Relaxed crystal structures

AsTe2 (C2/m), relaxed in r2SCAN+rVV10:
{"group": "C2/m", "cell": {"a": 15.045, "b": 4.037, "c": 5.909, "beta": 100}, "sites": [["As", "4i", 0.1812, 0, 0.2433], ["Te", "4i", 0.1803, 0, 0.705], ["Te", "4i", 0.4623, 0, 0.7715]]}

MgNiAs (F-43m), relaxed in r2SCAN+rVV10:
{"group": "F-43m", "cell": {"a": 5.715}, "sites": [["Mg", "4b", 0.5, 0.5, 0.5], ["Ni", "4c", 0.25, 0.25, 0.25], ["As", "4a", 0, 0, 0]]}

K3Ni5ZnAs6 (Imm2), relaxed in r2SCAN+rVV10:
{"group": "Imm2", "cell": {"a": 11.936, "b": 3.967, "c": 12.572}, "sites": [["K", "2a", 0, 0, 0], ["K", "4c", 0.3307, 0, 0.0002], ["Zn", "2b", 0, 0.5, 0.2525], ["Ni", "4c", 0.1596, 0, 0.7496], ["Ni", "4c", 0.1596, 0, 0.2512], ["Ni", "2b", 0, 0.5, 0.7496], ["As", "2a", 0, 0, 0.3657], ["As", "4c", 0.329, 0, 0.3406], ["As", "4c", 0.3226, 0, 0.6514], ["As", "2a", 0, 0, 0.6517]]}

TcAs2 (Pnnm), relaxed in optB88-vdW:
{"group": "Pnnm", "cell": {"a": 5.622, "b": 6.401, "c": 2.979}, "sites": [["Tc", "2a", 0, 0, 0], ["As", "4g", 0.1735, 0.3686, 0]]}

Mo4TcAs4 (I4/m), relaxed in r2SCAN+rVV10:
{"group": "I4/m", "cell": {"a": 9.579, "c": 3.262}, "sites": [["Tc", "2a", 0, 0, 0], ["Mo", "8h", 0.2979, 0.3795, 0], ["As", "8h", 0.0575, 0.2854, 0]]}

Ba2Co7As24 (R-3), relaxed in LDA:
{"group": "R-3", "cell": {"a": 11.683, "c": 14.102}, "sites": [["Ba", "6c", 0, 0, 0.2437], ["Co", "3b", 0, 0, 0.5], ["Co", "9d", 0.5, 0, 0.5], ["Co", "9e", 0.5, 0, 0], ["As", "18f", 0.8297, 0.0099, 0.9236], ["As", "18f", 0.9362, 0.22, 0.8151], ["As", "18f", 0.0619, 0.7808, 0.6866], ["As", "18f", 0.1682, 0.9901, 0.5829]]}

Tc3Ge2As (P212121), relaxed in r2SCAN+rVV10:
{"group": "P2_12_12_1", "cell": {"a": 4.911, "b": 4.866, "c": 14.592}, "sites": [["Tc", "4a", 0.1198, 0.1346, 0.0426], ["Tc", "4a", 0.1376, 0.135, 0.3772], ["Tc", "4a", 0.1277, 0.1181, 0.7089], ["Ge", "4a", 0.8447, 0.8514, 0.2805], ["As", "4a", 0.8411, 0.8338, 0.6121], ["Ge", "4a", 0.8315, 0.837, 0.9475]]}

WFeAs4 (P21/c), relaxed in LDA:
{"group": "P2_1/c", "cell": {"a": 6.166, "b": 6.191, "c": 6.18, "beta": 124.13}, "sites": [["W", "2a", 0, 0, 0], ["Fe", "2d", 0.5, 0, 0.5], ["As", "4e", 0.8982, 0.3711, 0.0764], ["As", "4e", 0.419, 0.3576, 0.5942]]}

Tc3Ge2As (Pnma), relaxed in r2SCAN+rVV10:
{"group": "Pnma", "cell": {"a": 5.929, "b": 9.515, "c": 6.405}, "sites": [["Tc", "4c", 0.0141, 0.25, 0.1873], ["Tc", "8d", 0.0102, 0.5861, 0.1854], ["As", "4c", 0.1844, 0.25, 0.5602], ["Ge", "8d", 0.1819, 0.5813, 0.5622]]}

Tc3Ge2As (Pnma), relaxed in r2SCAN+rVV10:
{"group": "Pnma", "cell": {"a": 5.944, "b": 3.168, "c": 19.199}, "sites": [["Tc", "4c", 0.013, 0.25, 0.0613], ["Tc", "4c", 0.0183, 0.25, 0.3971], ["Tc", "4c", 0.005, 0.25, 0.7271], ["Ge", "4c", 0.1858, 0.25, 0.1872], ["As", "4c", 0.1889, 0.25, 0.5228], ["Ge", "4c", 0.173, 0.25, 0.8517]]}

Tc5Ge2As5 (P-4n2), relaxed in r2SCAN+rVV10:
{"group": "P-4n2", "cell": {"a": 5.71, "c": 23.584}, "sites": [["Tc", "2a", 0, 0, 0], ["Tc", "4e", 0, 0, 0.1937], ["Tc", "4e", 0, 0, 0.3958], ["Tc", "2c", 0, 0.5, 0.25], ["Tc", "4h", 0, 0.5, 0.0419], ["Tc", "4h", 0, 0.5, 0.6564], ["As", "4f", 0.3254, 0.1746, 0.25], ["Ge", "8i", 0.3149, 0.3371, 0.3969], ["As", "8i", 0.1572, 0.2873, 0.5392], ["As", "8i", 0.2522, 0.1541, 0.6761]]}

TcAs2 (Im-3m), relaxed in r2SCAN+rVV10:
{"group": "Im-3m", "cell": {"a": 8.819}, "sites": [["Tc", "2a", 0, 0, 0], ["Tc", "12e", 0.3411, 0, 0], ["As", "12d", 0.25, 0, 0.5], ["As", "16f", 0.1667, 0.1667, 0.1667]]}

Tc4GeAs6Te (Pm), relaxed in LDA:
{"group": "Pm", "cell": {"a": 5.628, "b": 5.868, "c": 6.316, "beta": 89.09}, "sites": [["Tc", "1a", 0.0017, 0, 0.001], ["Tc", "1b", 0, 0.5, 0], ["Tc", "2c", 0.4993, 0.2716, 0.498], ["Ge", "1a", 0.2046, 0, 0.3425], ["Te", "1a", 0.8331, 0, 0.6162], ["As", "1b", 0.1667, 0.5, 0.3656], ["As", "1b", 0.8307, 0.5, 0.6346], ["As", "2c", 0.3276, 0.2508, 0.8693], ["As", "2c", 0.6735, 0.2499, 0.1277]]}

MoTc7As15Te (Pm), relaxed in optB88-vdW:
{"group": "Pm", "cell": {"a": 5.658, "b": 12.054, "c": 6.44, "beta": 89.47}, "sites": [["Mo", "1a", 0.0073, 0, 0.0116], ["Tc", "2c", 0, 0.2527, -0.0002], ["Tc", "1b", -0.001, 0.5, 0.0009], ["Tc", "2c", 0.4963, 0.1349, 0.499], ["Tc", "2c", 0.4988, 0.3773, 0.5], ["As", "1a", 0.2059, 0, 0.3592], ["Te", "1a", 0.8301, 0, 0.6262], ["As", "2c", 0.171, 0.2544, 0.3668], ["As", "2c", 0.8271, 0.2578, 0.6329], ["As", "1b", 0.1709, 0.5, 0.3689], ["As", "1b", 0.8265, 0.5, 0.6317], ["As", "2c", 0.3276, 0.1276, 0.8669], ["As", "2c", 0.3245, 0.3757, 0.8703], ["As", "2c", 0.6746, 0.1272, 0.1338], ["As", "2c", 0.6752, 0.3755, 0.1312]]}

CrTc9As19Te (Pm), relaxed in r2SCAN+rVV10:
{"group": "Pm", "cell": {"a": 5.553, "b": 15.075, "c": 6.343, "beta": 89.74}, "sites": [["Cr", "1a", 0.0069, 0, 0.0099], ["Tc", "2c", 0.0006, 0.2025, 0.0004], ["Tc", "2c", -0.0002, 0.4003, 0.0001], ["Tc", "2c", 0.4978, 0.1029, 0.4983], ["Tc", "2c", 0.4994, 0.3012, 0.5], ["Tc", "1b", 0.4998, 0.5, 0.5001], ["As", "1a", 0.2005, 0, 0.357], ["Te", "1a", 0.8378, 0, 0.6258], ["As", "2c", 0.1738, 0.2026, 0.3678], ["As", "2c", 0.8263, 0.2056, 0.6319], ["As", "2c", 0.1747, 0.4011, 0.3682], ["As", "2c", 0.8246, 0.4014, 0.6316], ["As", "2c", 0.329, 0.1006, 0.8704], ["As", "2c", 0.326, 0.3007, 0.8691], ["As", "1b", 0.3253, 0.5, 0.868], ["As", "2c", 0.6741, 0.1005, 0.1301], ["As", "2c", 0.6744, 0.3007, 0.1313], ["As", "1b", 0.6743, 0.5, 0.1321]]}
